Relaxed structures from a DFT study of interstitial H near the interface of amorphous Al2O3 on β-Ga2O3(-201)

They can include metastable forms and reference structures, such as a clean host or a free molecule. Learned potentials proposed many of the starting structures, and made any amorphous part.

A periodic cell (Al96Ga120HO324, charge -1), relaxed in HSE06:
541
Lattice="10.9108 10.5813 0 -10.2616 10.5813 0 0 0 25.3893" pbc="T T T"
Al 0.451 9.929 0.028
Al 0.783 20.517 0.019
Ga -4.62 8.686 0.11
Ga 5.96 8.693 0.085
Ga 3.653 6.643 0.216
Ga 3.999 17.242 0.217
Ga -0.717 2.244 0.353
Ga 1.66 4.229 0.421
Ga -2.431 10.728 0.425
Ga 8.142 10.739 0.395
Ga -0.382 12.836 0.352
Ga 2.027 14.812 0.446
O 5.43 6.947 0.716
O 3.356 4.832 0.752
O -5.139 6.946 0.766
O 3.713 15.44 0.806
O -2.984 9.074 1.016
O 7.611 9.085 0.964
O 4.758 10 1.043
O 0.75 16.101 1.048
O 0.982 2.656 1.059
O 0.39 5.503 1.073
O -5.829 9.956 1.098
O 1.324 13.244 1.067
O -4.016 14.577 1.114
O -1.852 16.675 1.134
O -2.194 6.134 1.167
O 2.548 7.7 1.207
O -0.672 11.048 1.168
O 9.911 11.043 1.157
O -6.379 12.492 1.229
O 4.217 12.512 1.239
O 6.543 14.599 1.156
O -0.111 8.494 1.314
O -8.747 10.428 1.315
O 1.834 10.435 1.306
O -3.618 11.999 1.258
O 6.974 12.014 1.259
O 2.935 18.276 1.286
O 0.224 19.073 1.301
O -1.761 3.376 1.425
O -1.42 13.949 1.441
Ga -4.127 5.886 2.006
Ga -5.945 14.332 2.035
Ga -3.816 16.473 1.964
Ga 3.194 9.299 2.058
Ga 4.671 14.334 2.074
Ga -1.574 18.63 2.148
Ga -1.892 8.028 2.176
Ga -7.379 9.281 2.161
Ga -8.199 12.189 2.237
Ga 1.359 17.768 2.242
Ga 1.065 7.205 2.291
Ga 2.403 12.204 2.25
Ga 5.388 11.349 2.435
Ga -5.195 11.376 2.413
Ga -1.191 4.943 2.478
Ga -2.999 13.487 2.467
Ga 7.6 13.469 2.482
Ga -0.903 15.534 2.482
Ga 0.234 10.117 2.634
Ga 0.571 20.698 2.623
O 4.911 5.276 2.973
O 7.145 7.383 3.012
O 2.745 3.219 3.136
O -3.469 7.363 3.138
O 3.079 13.827 3.147
O 5.266 15.894 3.108
O -0.68 6.711 3.266
O 4.172 8.317 3.284
O -6.953 10.971 3.295
O 3.627 11.032 3.294
O -4.757 13.096 3.329
O 5.837 13.099 3.336
O -0.357 17.293 3.254
O -2.909 4.631 3.36
O -6.298 8.186 3.413
O 1.419 8.838 3.419
O -1.362 9.461 3.439
O 9.247 9.457 3.431
O -2.598 15.209 3.381
O 2.402 16.623 3.43
O 1.803 19.42 3.405
O 0.61 1.085 3.473
O 2.158 6.07 3.456
O 6.416 10.183 3.521
O -4.145 10.252 3.511
O 0.928 11.673 3.471
O -0.043 3.937 3.576
O -1.949 12.348 3.601
O 8.639 12.326 3.606
O 0.259 14.519 3.569
Ga 4.115 17.075 3.95
Ga 3.93 6.566 3.973
Ga 5.899 8.401 4.021
Ga -4.599 8.531 4.009
Ga -0.588 2.273 4.146
Ga 1.691 4.402 4.066
Ga -0.269 12.86 4.145
Ga 1.975 14.956 4.07
Ga -2.487 10.692 4.159
Ga 8.072 10.652 4.151
H 5.469 6.879 4.583
Ga -0.823 6.877 5.138
Ga 3.528 11.089 5.15
Ga -0.502 17.461 5.126
Ga -3.018 4.762 5.207
Ga -7.061 11.097 5.156
Ga -4.882 13.227 5.187
Ga 5.709 13.221 5.194
Ga -2.68 15.325 5.232
Ga 1.711 19.531 5.247
Ga 1.391 8.943 5.253
O -1.318 5.204 5.729
O -7.512 9.425 5.742
O -5.363 11.537 5.716
O 5.216 11.545 5.726
O -0.971 15.782 5.723
O 1.181 17.856 5.738
O 0.842 7.282 5.765
O 3.071 9.427 5.762
O -3.184 13.638 5.752
O 7.402 13.662 5.752
O 1.501 4.475 5.939
O -4.717 8.698 5.895
O 1.833 15.066 5.937
O 4.004 17.18 5.861
O -0.708 2.384 5.996
O -4.165 5.951 5.958
O 3.612 6.595 5.966
O -1.971 8.047 5.959
O 5.876 8.759 5.978
O 0.216 10.157 6
O -2.574 10.829 6.002
O 8.023 10.833 5.997
O -8.186 12.282 5.981
O 2.397 12.284 5.978
O -0.386 12.969 5.999
O -6.021 14.418 5.962
O 4.562 14.415 5.953
O -1.644 18.623 5.965
O 0.545 20.736 5.998
O -3.762 16.451 6.142
Ga -6.48 8.345 6.934
Ga 5.184 15.958 6.945
Ga 0.509 1.131 6.987
Ga 2.685 3.251 6.98
Ga -0.283 4.14 6.981
Ga 4.843 5.383 6.987
Ga 1.919 6.24 6.97
Ga -3.527 7.484 6.96
Ga 7.057 7.501 6.994
Ga 4.1 8.349 6.978
Ga -1.349 9.584 6.985
Ga 9.236 9.584 6.99
Ga -4.328 10.481 6.975
Ga 6.249 10.463 6.976
Ga 0.831 11.715 6.98
Ga -2.156 12.607 7.024
Ga 8.434 12.598 7.007
Ga 3.011 13.827 6.97
Ga 0.031 14.725 6.995
Ga 2.23 16.811 6.956
O 2.857 18.362 7.948
O 0.92 2.895 8
O -1.852 3.57 8.004
O 3.099 4.998 8.024
O 0.351 5.659 8.003
O -5.304 7.123 7.978
O 5.277 7.131 8.024
O 2.517 7.794 8.001
O -3.129 9.226 7.994
O 7.486 9.236 8.02
O -5.871 9.888 7.971
O 4.705 9.903 8.013
O -0.95 11.365 8.011
O 9.648 11.36 8.009
O -3.718 12.019 8.012
O 6.87 12.023 7.998
O 1.241 13.489 7.999
O -1.542 14.168 8.005
O 3.436 15.608 7.99
O 0.682 16.244 8.006
O -2.497 6.421 8.225
O -0.326 8.53 8.239
O -8.715 10.642 8.227
O 1.854 10.662 8.239
O -6.537 12.762 8.221
O 4.044 12.782 8.225
O 6.222 14.899 8.221
O 0.021 19.104 8.231
O -4.389 14.892 8.272
O -2.164 17.028 8.272
Ga -3.001 4.755 8.799
Ga -0.801 6.846 8.792
Ga 1.372 8.975 8.785
Ga -7.019 11.08 8.764
Ga 3.555 11.097 8.772
Ga -4.859 13.213 8.807
Ga 5.734 13.221 8.787
Ga -2.697 15.359 8.799
Ga -0.466 17.432 8.807
Ga 1.716 19.54 8.774
Ga -5.405 7.246 9.843
Ga 0.799 3.036 9.856
Ga 2.988 5.142 9.881
Ga 5.176 7.252 9.877
Ga -3.23 9.358 9.855
Ga 7.361 9.358 9.872
Ga -1.06 11.489 9.866
Ga 9.531 11.484 9.862
Ga 1.12 13.622 9.857
Ga 3.314 15.728 9.857
O 0.314 1.353 10.413
O 2.493 3.46 10.425
O -3.718 7.681 10.424
O -1.545 9.809 10.423
O 9.05 9.808 10.432
O 0.632 11.942 10.419
O 2.818 14.051 10.411
O 5.004 16.163 10.433
O 4.67 5.589 10.47
O 6.863 7.69 10.457
O -0.359 4.227 10.642
O -6.566 8.427 10.629
O 1.257 9.091 10.649
O -4.389 10.56 10.624
O 6.199 10.563 10.634
O -7.131 11.205 10.629
O 3.45 11.219 10.637
O -2.217 12.685 10.648
O 8.374 12.682 10.643
O -0.035 14.814 10.644
O 1.596 19.664 10.637
O -3.103 4.884 10.671
O 1.838 6.329 10.691
O -0.909 6.983 10.663
O 4.013 8.434 10.655
O -4.964 13.337 10.673
O 5.629 13.346 10.656
O -2.783 15.471 10.682
O 2.166 16.911 10.676
O -0.574 17.57 10.676
Ga -5.938 9.976 11.627
Ga 4.646 9.984 11.635
Ga -8.9 10.854 11.627
Ga 1.68 10.862 11.638
Ga 6.813 12.105 11.649
Ga -1.912 3.649 11.655
Ga 0.263 5.759 11.688
Ga -2.688 6.627 11.707
Ga 2.457 7.872 11.676
Ga -0.497 8.735 11.67
Ga -3.776 12.102 11.653
Ga -6.722 12.985 11.673
Ga 3.861 12.989 11.664
Ga -1.592 14.236 11.656
Ga -4.556 15.107 11.722
Ga 6.031 15.105 11.705
Ga 0.591 16.343 11.69
Ga -2.365 17.208 11.721
Ga 2.79 18.448 11.666
Ga -0.167 19.312 11.673
O 0.115 10.293 12.631
O -8.274 12.383 12.64
O 2.309 12.396 12.64
O 0.451 20.868 12.629
O -4.258 6.066 12.697
O -2.06 8.175 12.66
O -7.704 9.605 12.671
O 2.873 9.615 12.679
O -5.528 11.746 12.724
O 5.058 11.756 12.722
O -3.329 13.878 12.746
O 7.259 13.878 12.738
O -6.132 14.535 12.674
O 4.455 14.54 12.659
O -3.934 16.648 12.718
O -1.729 18.757 12.672
O -0.871 2.579 12.84
O -1.462 5.416 12.774
O 0.683 7.541 12.795
O -4.9 8.91 12.843
O 7.847 11.03 12.85
O -0.551 13.167 12.844
O -1.137 15.999 12.78
O 1.018 18.119 12.794
O 1.297 4.677 12.866
O 5.681 8.917 12.854
O -2.742 11.029 12.85
O 1.625 15.262 12.865
O 3.462 6.848 12.971
O 3.794 17.424 12.959
Ga 9.548 11.48 13.348
Ga 0.825 2.996 13.389
Ga -3.217 9.351 13.416
Ga 7.37 9.353 13.417
Ga -1.045 11.487 13.352
Ga 1.145 13.584 13.393
Ga 2.968 5.148 13.459
Ga -5.417 7.267 13.464
Ga 5.163 7.272 13.47
Ga 3.296 15.729 13.457
Al -7.791 9.729 14.438
Al 2.793 9.735 14.444
Al -5.59 11.788 14.525
Al 4.995 11.792 14.523
Al -3.371 13.962 14.541
Al 7.216 13.961 14.535
Al -1.44 5.494 14.595
Al 0.562 7.646 14.606
Al -1.117 16.077 14.6
Al 0.889 18.225 14.604
O -6.136 10.15 14.944
O 4.448 10.157 14.947
O -3.964 12.341 15.004
O 6.623 12.342 15.002
O -2.037 3.876 15.075
O 0.192 5.979 15.119
O -8.963 10.821 15.146
O 1.62 10.827 15.15
O -1.714 14.459 15.08
O 0.517 16.558 15.12
O 0.74 2.903 15.217
O 2.161 8.242 15.167
O -1.175 11.564 15.189
O 9.414 11.561 15.186
O 1.064 13.491 15.221
O -4.59 15.109 15.218
O 5.998 15.109 15.213
O 2.489 18.819 15.163
O 2.881 5.039 15.267
O -2.564 6.675 15.317
O -5.236 7.371 15.31
O 5.347 7.374 15.317
O -3.316 9.49 15.257
O 7.27 9.492 15.259
O 3.208 15.622 15.265
O -2.241 17.257 15.323
O -0.599 8.759 15.405
O -6.732 12.886 15.365
O 3.854 12.889 15.366
O -0.273 19.337 15.404
Al -4.142 6.067 15.917
Al -3.82 16.651 15.92
Al -8.405 12.289 16.006
Al 2.181 12.294 16.01
Al -2.951 11.257 16.115
Al 7.637 11.256 16.112
Al -6.199 14.477 16.106
Al 4.389 14.478 16.107
Al -0.937 2.73 16.208
Al -5.017 9.052 16.163
Al 5.57 9.055 16.166
Al -0.085 10.36 16.174
Al 10.502 10.357 16.172
Al -0.615 13.315 16.213
Al 1.369 5.162 16.448
Al -2.126 8.298 16.428
Al 8.461 8.297 16.429
Al 1.693 15.742 16.448
Al 2.337 8.319 16.97
Al 2.663 18.897 16.966
O 0.112 1.373 17.12
O -4.62 10.706 17.055
O 5.968 10.708 17.057
O 0.433 11.958 17.124
O -2.286 12.844 17.061
O 8.302 12.842 17.059
O -0.093 4.172 17.181
O -1.866 10.21 17.237
O 8.723 10.209 17.235
O 0.231 14.755 17.185
O 1.503 6.79 17.345
O -3.831 8.082 17.339
O 6.756 8.084 17.34
O -6.636 9.043 17.253
O 3.948 9.05 17.254
O 1.83 17.369 17.345
O 2.662 4.188 17.434
O -3.656 5.252 17.393
O 2.988 14.769 17.433
O -3.334 15.834 17.397
O 1.037 9.464 17.454
O -7.658 11.609 17.541
O 2.927 11.614 17.545
O 1.363 20.041 17.451
O -1.277 7.196 17.705
O -5.165 14.101 17.67
O 5.422 14.103 17.671
O -0.951 17.776 17.706
Al -6.17 10.714 17.907
Al 4.417 10.72 17.908
Al -3.285 13.987 18.084
Al 7.303 13.987 18.082
Al -9.185 11.008 18.282
Al 1.4 11.012 18.285
Al -2.379 5.949 18.36
Al -2.056 16.531 18.361
Al 3.818 4.12 18.729
Al 0.326 7.422 18.689
Al 4.142 14.702 18.731
Al 0.653 18.001 18.689
Al -2.469 11.118 18.818
Al 8.12 11.12 18.815
Al -0.368 4.109 18.911
Al -0.044 14.69 18.915
O -2.119 4.259 18.969
O -1.795 14.841 18.971
Al -3.955 8.272 19.111
Al 6.631 8.275 19.111
O -3.637 12.495 19.159
O 6.952 12.498 19.16
O 0.111 5.749 19.553
O 2.106 7.911 19.616
O 0.439 16.33 19.556
O 2.434 18.491 19.618
O 4.171 5.567 19.661
O -3.105 6.807 19.72
O -5.661 8.343 19.705
O 4.923 8.345 19.698
O -3.039 9.632 19.704
O 7.552 9.634 19.7
O -5.897 11.023 19.654
O 4.691 11.029 19.654
O 4.497 16.149 19.665
O -2.78 17.391 19.72
O 0.459 2.876 19.852
O -0.284 8.588 19.917
O -9.095 10.757 19.949
O -1.123 11.269 19.89
O 9.47 11.27 19.883
O 0.782 13.46 19.859
O 0.045 19.168 19.916
O 1.484 10.761 19.954
O -6.782 13.519 19.995
O 3.804 13.524 20.001
Al 3.61 7.183 20.111
Al 3.936 17.763 20.116
Al -5.051 12.646 20.267
Al 5.54 12.651 20.271
Al 1.932 3.069 20.814
Al 1.229 9.106 20.841
Al -6.171 9.714 20.788
Al 4.413 9.717 20.783
Al 2.256 13.651 20.822
Al 1.558 19.689 20.839
Al -0.06 1.276 20.898
Al -1.527 9.607 20.866
Al 9.062 9.607 20.861
Al 0.259 11.856 20.905
O -4.463 14.298 20.958
O 6.131 14.303 20.963
Al 5.023 5.299 21.338
Al 0.321 5.822 21.302
Al 5.352 15.881 21.339
Al 0.644 16.402 21.305
Al -2.6 6.496 21.394
Al -2.278 17.078 21.395
O 1.66 4.66 21.657
O 1.985 15.242 21.667
O -1.35 5.237 21.832
O -6.492 6.866 21.796
O 4.092 6.866 21.79
O -7.669 9.426 21.759
O 2.916 9.433 21.752
O -1.027 15.816 21.834
O 1.565 1.823 21.944
O -1.94 8.031 21.918
O 0.01 10.239 21.914
O -1.609 18.611 21.916
O 0.343 20.823 21.907
O 0.898 7.325 21.992
O -4.862 12.05 21.958
O 5.73 12.059 21.963
O 1.884 12.411 21.957
O 1.231 17.901 21.995
O -4.18 6.24 22.07
O 6.402 6.24 22.066
O -5.041 9.319 22.072
O 5.554 9.324 22.055
O -1.091 2.211 22.235
O -0.775 12.785 22.233
O -2.444 10.542 22.322
O 8.152 10.55 22.305
Al -4.105 10.648 22.743
Al 6.491 10.651 22.729
Al -4.664 13.709 22.748
O 4.279 4.402 22.753
Al -5.102 7.648 22.818
Al 5.479 7.656 22.809
Al 5.928 13.714 22.758
O 4.609 14.989 22.757
Al -1.7 3.734 22.902
Al -1.378 14.309 22.895
Al 2.639 4.756 23.161
Al -1.002 11.226 23.217
Al 9.593 11.223 23.205
Al 2.971 15.344 23.166
O -3.399 3.697 23.484
Al 3.098 9.427 23.544
O -3.077 14.263 23.467
Al -7.481 9.41 23.55
Al 1.726 1.716 23.668
Al 0.977 7.379 23.725
Al -1.962 8.298 23.666
Al 2.052 12.308 23.682
Al 1.307 17.953 23.727
Al -1.633 18.872 23.667
O -3.67 7.967 23.978
O 6.916 7.974 23.959
O 2.031 3.406 24.127
O -7.214 11.113 24.093
O 3.374 11.127 24.093
O 2.376 13.998 24.144
O 2.188 6.138 24.184
O -0.722 7.047 24.236
O -6.315 8.165 24.177
O 4.268 8.19 24.156
O 1.517 8.967 24.24
O 2.533 16.726 24.199
O -0.391 17.615 24.229
O 0.233 1.021 24.348
O 1.855 19.532 24.256
O -0.851 4.161 24.409
O -1.175 9.728 24.398
O 9.426 9.725 24.379
O 0.552 11.613 24.356
O -4.996 12.985 24.389
O 5.592 13.003 24.403
O -0.52 14.714 24.404
O -4.405 10.49 24.49
O 6.208 10.514 24.475
O -2.008 12.249 24.68
O 8.585 12.26 24.673
Al -5.777 11.545 25.141
Al 4.818 11.553 25.15
Al -3.446 13.445 25.124
Al 7.137 13.46 25.145
Al -1.001 5.668 25.301
Al -0.656 16.225 25.288
